Relaxed point defects in Al2CTe (Pna21)

Each is one defect in a periodic cell, named by the atoms that it adds and removes. Nearby atoms may have rearranged, and its site needn't be the most stable one. Unless it was free, the lattice is the bulk crystal's, which may come from another functional.

Al in place of one C atom (Al33C15Te16, charge -1), loosely relaxed in r2SCAN:
64
Lattice="-6.3739 -7.6435 6.1388 6.3739 -7.6435 6.1388 -6.3739 7.6435 6.1388" pbc="T T T"
Al 0.893 -2.461 2.689
Al -2.272 -1.424 2.706
C -0.426 -1.116 3.268
Al -3.408 -3.259 4.989
Al -0.323 -0.544 5.128
Al 2.254 -6.27 5.742
Al -3.675 -6.125 5.686
Al -0.758 -5.135 5.731
Al -4.146 1.428 5.738
Al -5.952 -6.66 6.12
C 0.375 -6.696 6.12
C 3.324 -4.679 6.127
C -2.575 -4.612 6.135
Te -5.846 -2.845 6.119
Te 0.538 -2.82 6.14
Te -2.781 -0.884 6.124
C -6.022 0.967 6.131
C -2.852 2.872 6.12
Te -5.892 4.694 6.14
Al 0.266 -7.141 8.046
Al -6.099 0.497 8.049
Al -2.942 3.328 8.036
Al -2.885 -4.342 8.06
Al 3.399 -4.328 8.06
Al -6.163 -7.229 8.43
Al 0.93 -2.512 8.747
Al -2.326 -1.426 8.72
Al 0.921 -10.095 8.809
Al -2.261 -9.003 8.818
Al -5.462 -2.476 8.813
Al -8.625 -1.393 8.801
C -0.425 -1.114 8.972
C -3.568 -10.462 9.156
C 2.815 -10.519 9.199
C -0.352 -8.621 9.195
Te 2.693 -6.711 9.185
Te -0.499 -4.801 9.212
C -3.564 -2.878 9.188
C -6.723 -0.988 9.19
Te -3.671 0.943 9.209
Te -6.866 2.847 9.186
Te -3.661 -6.686 9.277
Te -6.928 -4.74 9.26
Al -0.343 -0.786 10.87
Al -3.529 -10.848 11.085
Al -0.223 -8.171 11.127
Al -9.842 -3.282 11.126
Al -3.436 -3.292 11.125
Al -6.615 -0.548 11.121
Al -1.203 -12.613 11.811
Al -4.102 -6.257 11.921
Al -7.307 -5.16 11.921
Al -0.924 -5.218 11.901
Te -2.644 -8.591 12.272
C -6.023 -6.645 12.293
C -2.818 -4.781 12.268
Te -5.827 -2.886 12.282
Te -9 -0.958 12.273
Te -2.664 -0.95 12.292
Al -6.133 -7.138 14.208
Al -2.927 -4.35 14.19
C -3.556 -10.48 15.344
Te -3.662 -6.719 15.289
Te -6.919 -4.737 15.301

Al in place of one Te atom (Al33C16Te15, charge +1), relaxed in r2SCAN:
64
Lattice="-6.3739 -7.6435 6.1388 6.3739 -7.6435 6.1388 -6.3739 7.6435 6.1388" pbc="T T T"
Al 0.934 -2.453 2.681
Al -2.236 -1.361 2.656
C -0.344 -0.977 3.063
Al -3.472 -3.186 4.941
Al -0.247 -0.54 4.991
Al 2.184 -6.3 5.724
Al -4.165 -6.235 5.714
Al -0.99 -5.13 5.722
Al -4.066 1.41 5.767
C -6.027 -6.716 6.142
C 0.278 -6.627 6.091
C -2.945 -4.705 6.104
Te 0.55 -2.853 6.131
C -5.964 0.989 6.119
C -2.79 2.871 6.134
Te -5.867 4.751 6.128
C 3.454 -4.887 6.151
Te -2.683 -0.93 6.156
Al 0.242 -7.072 8.007
Al -6.069 0.512 8.04
Al -6.081 -7.157 8.061
Al 3.38 -4.357 8.05
Al -2.981 -4.317 8.051
Al -2.896 3.32 8.055
Al 0.951 -10.041 8.85
Al -2.252 -9.025 8.81
Al 0.925 -2.429 8.829
Al -8.615 -1.431 8.825
Al -2.256 -1.358 8.825
C 2.852 -10.466 9.15
C -0.348 -8.574 9.112
Te -6.882 -4.744 9.144
C -3.536 -10.497 9.193
Te -3.676 -6.716 9.228
Te 2.681 -6.704 9.212
Te -0.532 -4.736 9.176
C -3.535 -2.833 9.214
Al -5.448 -2.445 9.231
C -6.723 -0.962 9.187
C -0.357 -0.957 9.196
Te -3.673 0.955 9.19
Te -6.884 2.873 9.196
Al -0.015 -8.111 11.005
Al -3.429 -11.039 11.104
Al -9.82 -3.295 11.132
Al -3.381 -3.308 11.143
Al -6.703 -0.479 11.121
Al -0.272 -0.53 11.123
Al -4.128 -6.2 11.852
Al -7.267 -5.199 11.878
Al -0.899 -5.213 11.871
Al 0.108 -10.605 11.956
Al -0.97 -12.876 12.093
Te -5.852 -2.878 12.232
Te -2.324 -8.873 12.252
C -5.987 -6.697 12.275
C -2.801 -4.823 12.268
Te -2.689 -0.958 12.269
Te -9.091 -0.921 12.277
Al -6.082 -7.124 14.208
Al -2.909 -4.346 14.192
C -3.554 -10.502 15.343
Te -3.662 -6.721 15.295
Te -6.841 -4.68 15.422

Al in place of one Te atom (Al33C16Te15, charge +3), loosely relaxed in r2SCAN:
64
Lattice="-6.3739 -7.6435 6.1388 6.3739 -7.6435 6.1388 -6.3739 7.6435 6.1388" pbc="T T T"
Al -2.241 -1.362 2.648
Al 0.943 -2.441 2.655
C -0.347 -0.982 3.04
Al -3.256 -3.293 4.913
Al -0.263 -0.552 4.966
Al 2.245 -6.279 5.706
Al -4.131 -6.243 5.709
Al -4.071 1.365 5.701
Al -0.945 -5.185 5.754
C -6.013 -6.685 6.103
C 0.337 -6.677 6.069
C -2.88 -4.763 6.119
C 3.534 -4.805 6.094
Te 0.519 -2.888 6.108
Te -2.745 -0.991 6.146
C -5.98 0.964 6.11
C -2.809 2.834 6.096
Te -5.857 4.741 6.117
Al -6.556 -2.047 7.076
Al -6.092 -7.154 8.032
Al 0.283 -7.128 8.002
Al 3.405 -4.35 8.019
Al -2.906 3.301 8.018
Al -2.941 -4.353 8.058
Al -6.035 0.612 8.058
Al 0.964 -10.085 8.847
Al -2.246 -9.05 8.781
Al 0.911 -2.46 8.795
Al -2.228 -1.388 8.808
Al -8.729 -1.375 8.893
C -6.694 -1.07 9.011
C -3.532 -10.505 9.148
C -0.331 -8.635 9.146
Te -6.86 -4.735 9.078
C 2.854 -10.497 9.175
Te -3.685 -6.723 9.183
Te 2.7 -6.701 9.173
Te -0.504 -4.794 9.165
C -3.453 -2.872 9.248
C -0.342 -0.974 9.167
Te -3.65 0.933 9.19
Te -6.88 2.878 9.201
Al -5.338 -2.529 9.417
Al -0.235 -8.039 10.993
Al -3.45 -10.981 11.06
Al -9.832 -3.333 11.099
Al -0.24 -0.553 11.092
Al -6.679 -0.513 11.075
Al -3.277 -3.319 11.162
Al -1.012 -13.005 11.831
Al -4.139 -6.228 11.842
Al -7.299 -5.225 11.85
Al -0.917 -5.21 11.874
Te -2.625 -8.646 12.221
C -6.023 -6.695 12.237
Te -5.842 -2.889 12.203
Te -9.058 -0.949 12.225
C -2.808 -4.84 12.278
Te -2.668 -0.946 12.27
Al -6.108 -7.134 14.171
Al -2.907 -4.371 14.189
C -3.569 -10.522 15.317
Te -3.688 -6.711 15.318
Te -6.834 -4.722 15.374

Al in place of one Te atom (Al33C16Te15, charge -1), loosely relaxed in r2SCAN:
64
Lattice="-6.3739 -7.6435 6.1388 6.3739 -7.6435 6.1388 -6.3739 7.6435 6.1388" pbc="T T T"
Al 0.936 -2.452 2.673
Al -2.249 -1.377 2.651
C -0.351 -0.982 3.051
Al -3.574 -3.178 4.925
Al -0.255 -0.536 4.978
Al 2.202 -6.272 5.743
Al -4.177 -6.217 5.724
Al -0.998 -5.134 5.728
Al -4.079 1.403 5.77
C -6.035 -6.698 6.135
C 0.287 -6.62 6.121
C 3.5 -4.864 6.138
C -2.954 -4.684 6.1
Te 0.539 -2.86 6.125
Te -2.672 -0.928 6.149
C -5.978 0.983 6.112
C -2.799 2.864 6.126
Te -5.887 4.743 6.113
Al -6.042 -2.891 6.24
Al 0.243 -7.1 8.033
Al 3.451 -4.353 8.049
Al -2.996 -4.287 8.048
Al -6.106 0.481 8.035
Al -6.124 -7.122 8.059
Al -2.897 3.299 8.054
Al -5.437 -2.368 8.682
Al -2.249 -9.026 8.831
Al 0.936 -2.435 8.825
Al -2.252 -1.381 8.844
Al 0.915 -10.101 8.885
Al -8.601 -1.411 8.856
C 2.848 -10.483 9.13
C -0.351 -8.594 9.146
C -3.534 -10.503 9.196
Te -3.686 -6.718 9.216
Te 2.67 -6.705 9.21
Te -6.887 -4.776 9.215
Te -0.522 -4.746 9.17
C -3.544 -2.824 9.225
C -0.349 -0.969 9.199
Te -3.706 0.94 9.192
Te -6.884 2.89 9.208
C -6.74 -0.936 9.254
Al -3.4 -11.012 11.117
Al 0.027 -8.212 11.059
Al -9.818 -3.298 11.132
Al -3.456 -3.298 11.131
Al -0.282 -0.509 11.125
Al -6.664 -0.501 11.154
Al -0.912 -5.23 11.847
Al -4.101 -6.242 11.854
Al -7.264 -5.205 11.874
Al -0.886 -12.754 11.984
Te -2.35 -8.855 12.282
C -5.973 -6.71 12.26
C -2.811 -4.818 12.251
Te -5.861 -2.882 12.279
Te -9.085 -0.918 12.277
Te -2.697 -0.946 12.271
Al -6.112 -7.12 14.195
Al -2.909 -4.349 14.177
C -3.541 -10.502 15.342
Te -3.694 -6.716 15.304
Te -6.875 -4.773 15.343

Al in place of one Te atom (Al33C16Te15, charge -3), relaxed in r2SCAN:
64
Lattice="-6.3739 -7.6435 6.1388 6.3739 -7.6435 6.1388 -6.3739 7.6435 6.1388" pbc="T T T"
Al 0.938 -2.446 2.69
Al -2.233 -1.405 2.678
C -0.34 -0.971 3.058
Al -3.564 -3.366 5.004
Al -0.289 -0.509 4.989
Al 2.25 -6.281 5.737
Al -0.899 -5.245 5.731
Al -4.117 1.387 5.749
Al -4.174 -6.175 5.75
Al -5.863 -2.906 6.035
C -6.042 -6.677 6.136
C 0.365 -6.719 6.104
C -2.773 -4.829 6.123
C 3.497 -4.821 6.128
Te 0.515 -2.877 6.121
Te -2.703 -0.947 6.122
C -6.019 1.006 6.105
C -2.836 2.863 6.111
Te -5.873 4.772 6.13
Al 0.264 -7.167 8.028
Al -2.951 -4.305 8.014
Al 3.448 -4.35 8.042
Al -6.11 0.471 8.005
Al -2.904 3.306 8.045
Al -6.127 -7.11 8.052
Al -5.393 -2.398 8.541
Al -2.246 -9.003 8.818
Al 0.928 -2.435 8.808
Al -8.618 -1.382 8.802
Al -2.241 -1.383 8.805
C -3.527 -10.487 9.196
C 2.895 -10.496 9.191
C -0.379 -8.578 9.195
Te -3.703 -6.68 9.204
Te 2.676 -6.713 9.202
Te -6.878 -4.751 9.167
Te -0.505 -4.766 9.174
C -3.515 -2.833 9.195
C -6.731 -0.978 9.186
C -0.343 -0.955 9.184
Te -3.696 0.938 9.187
Te -6.871 2.858 9.189
Al 0.937 -10.084 9.373
Al -3.394 -10.946 11.133
Al -9.821 -3.283 11.12
Al -3.489 -3.301 11.105
Al -6.617 -0.589 11.113
Al -0.274 -0.483 11.117
Al -0.172 -8.274 11.187
Al -0.935 -5.213 11.846
Al -4.113 -6.281 11.891
Al -7.286 -5.163 11.868
Al -0.872 -12.679 11.986
C -2.833 -4.798 12.24
Te -2.665 -8.578 12.279
C -6.021 -6.664 12.251
Te -5.85 -2.89 12.307
Te -9.073 -0.936 12.264
Te -2.678 -0.934 12.264
Al -6.129 -7.089 14.18
Al -2.928 -4.309 14.163
C -3.543 -10.489 15.323
Te -3.703 -6.676 15.339
Te -6.905 -4.772 15.341

Al in place of one Te atom (Al33C16Te15, charge +2, atomic moments summing to 0.4 μB), loosely relaxed in r2SCAN:
64
Lattice="-6.3739 -7.6435 6.1388 6.3739 -7.6435 6.1388 -6.3739 7.6435 6.1388" pbc="T T T"
Al 0.926 -2.451 2.683
Al -2.244 -1.357 2.665
C -0.351 -0.974 3.063
Al -3.369 -3.245 4.935
Al -0.256 -0.54 4.988
Al -4.141 -6.257 5.707
Al 2.207 -6.298 5.716
Al -0.964 -5.149 5.748
Al -4.069 1.409 5.754
C -6.015 -6.719 6.13
C 0.308 -6.638 6.106
C 3.478 -4.858 6.135
C -2.917 -4.74 6.119
Te 0.535 -2.851 6.118
C -5.971 1.015 6.136
C -2.789 2.866 6.124
Te -5.863 4.746 6.135
Te -2.715 -0.956 6.153
Al 0.264 -7.073 8.026
Al 3.397 -4.349 8.048
Al -2.907 3.314 8.048
Al -6.084 -7.152 8.063
Al -2.964 -4.328 8.061
Al -6.078 0.531 8.057
Al 0.958 -10.043 8.803
Al -2.262 -9.031 8.812
Al 0.931 -2.439 8.823
Al -8.618 -1.416 8.843
Al -2.251 -1.365 8.822
C -0.346 -8.591 9.141
Te -6.857 -4.703 9.106
C -3.543 -10.499 9.183
C 2.842 -10.474 9.171
Te -3.677 -6.708 9.22
Te 2.694 -6.692 9.207
Te -0.53 -4.75 9.206
C -3.525 -2.838 9.216
Al -5.423 -2.416 9.198
C -6.721 -0.957 9.189
C -0.354 -0.97 9.189
Te -3.677 0.949 9.187
Te -6.886 2.875 9.224
Al -0.13 -7.992 10.994
Al -3.453 -11.023 11.089
Al -9.813 -3.296 11.126
Al -3.384 -3.304 11.146
Al -0.258 -0.559 11.116
Al -6.685 -0.481 11.127
Al -4.133 -6.2 11.849
Al -7.269 -5.196 11.881
Al -0.912 -5.179 11.896
Al -1.016 -12.993 11.972
Al 0.072 -10.545 12.035
Te -5.86 -2.885 12.243
Te -2.376 -8.851 12.265
C -5.998 -6.694 12.268
C -2.816 -4.816 12.277
Te -2.693 -0.959 12.282
Te -9.068 -0.927 12.278
Al -6.086 -7.137 14.2
Al -2.915 -4.355 14.203
C -3.546 -10.5 15.34
Te -3.674 -6.719 15.296
Te -6.837 -4.685 15.423

Al in place of one Te atom (Al33C16Te15, charge -2, atomic moments summing to 0.4 μB), relaxed in r2SCAN:
64
Lattice="-6.3739 -7.6435 6.1388 6.3739 -7.6435 6.1388 -6.3739 7.6435 6.1388" pbc="T T T"
Al 0.933 -2.45 2.683
Al -2.239 -1.39 2.66
C -0.346 -0.976 3.054
Al -3.528 -3.297 4.95
Al -0.279 -0.521 4.982
Al 2.243 -6.267 5.742
Al -4.16 -6.224 5.745
Al -0.94 -5.202 5.733
Al -4.104 1.395 5.752
C -6.029 -6.699 6.135
C 0.34 -6.676 6.113
C -2.849 -4.778 6.113
C 3.517 -4.82 6.131
Al -5.883 -2.901 6.09
Te 0.52 -2.873 6.118
Te -2.695 -0.944 6.133
C -6.004 1.006 6.111
C -2.821 2.862 6.116
Te -5.877 4.763 6.125
Al 0.259 -7.139 8.035
Al -2.962 -4.306 8.032
Al 3.453 -4.346 8.047
Al -6.11 0.482 8.02
Al -2.906 3.304 8.047
Al -6.123 -7.117 8.056
Al -5.427 -2.381 8.602
Al -2.252 -9.011 8.826
Al 0.929 -2.438 8.811
Al -8.619 -1.385 8.825
Al -2.253 -1.386 8.82
C -3.533 -10.492 9.196
C 2.883 -10.494 9.156
Al 0.925 -10.097 9.182
C -0.373 -8.582 9.188
Te -3.694 -6.693 9.2
Te 2.676 -6.707 9.198
Te -6.874 -4.751 9.188
Te -0.515 -4.757 9.183
C -3.538 -2.835 9.2
C -6.74 -0.957 9.212
C -0.35 -0.967 9.187
Te -3.7 0.941 9.189
Te -6.876 2.866 9.198
Al -3.408 -10.961 11.128
Al -0.117 -8.231 11.148
Al -9.82 -3.29 11.123
Al -3.493 -3.305 11.113
Al -6.627 -0.556 11.132
Al -0.278 -0.501 11.118
Al -4.098 -6.291 11.881
Al -7.275 -5.179 11.875
Al -0.927 -5.211 11.851
Al -0.856 -12.724 11.987
C -2.829 -4.807 12.238
Te -2.596 -8.628 12.278
C -6.005 -6.687 12.253
Te -5.857 -2.881 12.319
Te -9.068 -0.934 12.278
Te -2.686 -0.938 12.261
Al -6.124 -7.109 14.183
Al -2.919 -4.332 14.159
C -3.543 -10.492 15.332
Te -3.702 -6.692 15.329
Te -6.901 -4.783 15.349
